Relaxed crystal structures

BaSr2Cu3O6 (P6/mmm), relaxed in r2SCAN+U:
{"group": "P6/mmm", "cell": {"a": 7.513, "c": 4.034}, "sites": [["Ba", "1a", 0, 0, 0], ["Sr", "2d", "1/3", "2/3", 0.5], ["Cu", "3f", 0.5, 0, 0], ["O", "6l", 0.2088, 0.4176, 0]]}

Cu5MnSc6O13 (P-6m2), relaxed in r2SCAN+U:
{"group": "P-6m2", "cell": {"a": 3.251, "c": 34.193}, "sites": [["Mn", "1c", "1/3", "2/3", 0], ["O", "1a", 0, 0, 0], ["O", "2h", "1/3", "2/3", 0.0562], ["Sc", "2g", 0, 0, 0.085], ["O", "2i", "2/3", "1/3", 0.1144], ["Cu", "2i", "2/3", "1/3", 0.168], ["O", "2i", "2/3", "1/3", 0.2217], ["Sc", "2g", 0, 0, 0.251], ["O", "2h", "1/3", "2/3", 0.2803], ["Cu", "2h", "1/3", "2/3", 0.334], ["O", "2h", "1/3", "2/3", 0.3877], ["Sc", "2g", 0, 0, 0.417], ["O", "2i", "2/3", "1/3", 0.4463], ["Cu", "1f", "2/3", "1/3", 0.5]]}

Cu5CoSc6O13 (P3m1), relaxed in r2SCAN+U:
{"group": "P3m1", "cell": {"a": 3.238, "c": 34.158}, "sites": [["Cu", "1a", 0, 0, 0], ["Cu", "1a", 0, 0, 0.333], ["Cu", "1a", 0, 0, 0.6659], ["Cu", "1b", "1/3", "2/3", 0.1665], ["Cu", "1b", "1/3", "2/3", 0.4995], ["Co", "1b", "1/3", "2/3", 0.833], ["Sc", "1c", "2/3", "1/3", 0.0832], ["Sc", "1c", "2/3", "1/3", 0.2497], ["Sc", "1c", "2/3", "1/3", 0.4161], ["Sc", "1c", "2/3", "1/3", 0.5826], ["Sc", "1c", "2/3", "1/3", 0.7492], ["Sc", "1c", "2/3", "1/3", 0.9165], ["O", "1a", 0, 0, 0.0538], ["O", "1a", 0, 0, 0.2792], ["O", "1a", 0, 0, 0.3868], ["O", "1a", 0, 0, 0.6122], ["O", "1a", 0, 0, 0.7197], ["O", "1a", 0, 0, 0.9463], ["O", "1b", "1/3", "2/3", 0.1128], ["O", "1b", "1/3", "2/3", 0.2203], ["O", "1b", "1/3", "2/3", 0.4457], ["O", "1b", "1/3", "2/3", 0.5533], ["O", "1b", "1/3", "2/3", 0.7781], ["O", "1b", "1/3", "2/3", 0.8882], ["O", "1c", "2/3", "1/3", 0.8351]]}

Cu5FeRh6O13 (P21), relaxed in r2SCAN+U:
{"group": "P2_1", "cell": {"a": 3.087, "b": 5.283, "c": 35.398, "beta": 90.48}, "sites": [["Cu", "2a", 0.2187, 0, 0.1759], ["Cu", "2a", 0.2348, 0.6515, 0.3381], ["Cu", "2a", 0.25, 0.3189, 0.5], ["Cu", "2a", 0.2652, 0.6467, 0.6618], ["Cu", "2a", 0.2788, 0.9595, 0.8233], ["Fe", "2a", 0.2286, 0.0497, 0.9782], ["Rh", "2a", 0.2155, 0.6451, 0.0972], ["Rh", "2a", 0.2272, 0.314, 0.2574], ["Rh", "2a", 0.2423, 0.9839, 0.4191], ["Rh", "2a", 0.2577, 0.984, 0.581], ["Rh", "2a", 0.2728, 0.3146, 0.743], ["Rh", "2a", 0.2875, 0.6482, 0.9062], ["O", "2a", 0.2017, 0.3318, 0.0648], ["O", "2a", 0.2147, 0.9915, 0.1235], ["O", "2a", 0.2244, 0.9809, 0.2282], ["O", "2a", 0.2299, 0.6502, 0.2859], ["O", "2a", 0.2396, 0.6493, 0.3903], ["O", "2a", 0.2451, 0.3189, 0.4478], ["O", "2a", 0.2549, 0.3187, 0.5522], ["O", "2a", 0.2574, 0.706, 0.0011], ["O", "2a", 0.2604, 0.649, 0.6097], ["O", "2a", 0.27, 0.648, 0.714], ["O", "2a", 0.2755, 0.9779, 0.7713], ["O", "2a", 0.2824, 0.9704, 0.8754], ["O", "2a", 0.2847, 0.2904, 0.9329]]}

Cu5FeRh6O13 (Pmn21), relaxed in r2SCAN+U:
{"group": "Pmn2_1", "cell": {"a": 3.102, "b": 35.27, "c": 5.356}, "sites": [["O", "2a", 0, -0.0004, -0.0005], ["Fe", "2a", 0, 0.0145, 0.336], ["O", "2a", 0, 0.0682, 0.3356], ["O", "2a", 0, 0.9316, 0.3344], ["Rh", "2a", 0, 0.0963, -0.0026], ["Rh", "2a", 0, 0.9031, 0.0058], ["O", "2a", 0, 0.125, 0.6685], ["O", "2a", 0, 0.875, 0.6672], ["Cu", "2a", 0, 0.1775, 0.6688], ["Cu", "2a", 0, 0.8228, 0.6661], ["O", "2a", 0, 0.2297, 0.6674], ["O", "2a", 0, 0.7704, 0.6672], ["Rh", "2a", 0, 0.258, 0.3335], ["Rh", "2a", 0, 0.742, 0.3337], ["O", "2a", 0, 0.2863, 0], ["O", "2a", 0, 0.7137, -0.0003], ["Cu", "2a", 0, 0.3387, 0.0002], ["Cu", "2a", 0, 0.6613, -0.0007], ["O", "2a", 0, 0.391, -0.0003], ["O", "2a", 0, 0.609, -0.0004], ["Rh", "2a", 0, 0.4193, 0.6659], ["Rh", "2a", 0, 0.5807, 0.6659], ["O", "2a", 0, 0.4477, 0.3322], ["O", "2a", 0, 0.5523, 0.3322], ["Cu", "2a", 0, 0.5, 0.3322]]}
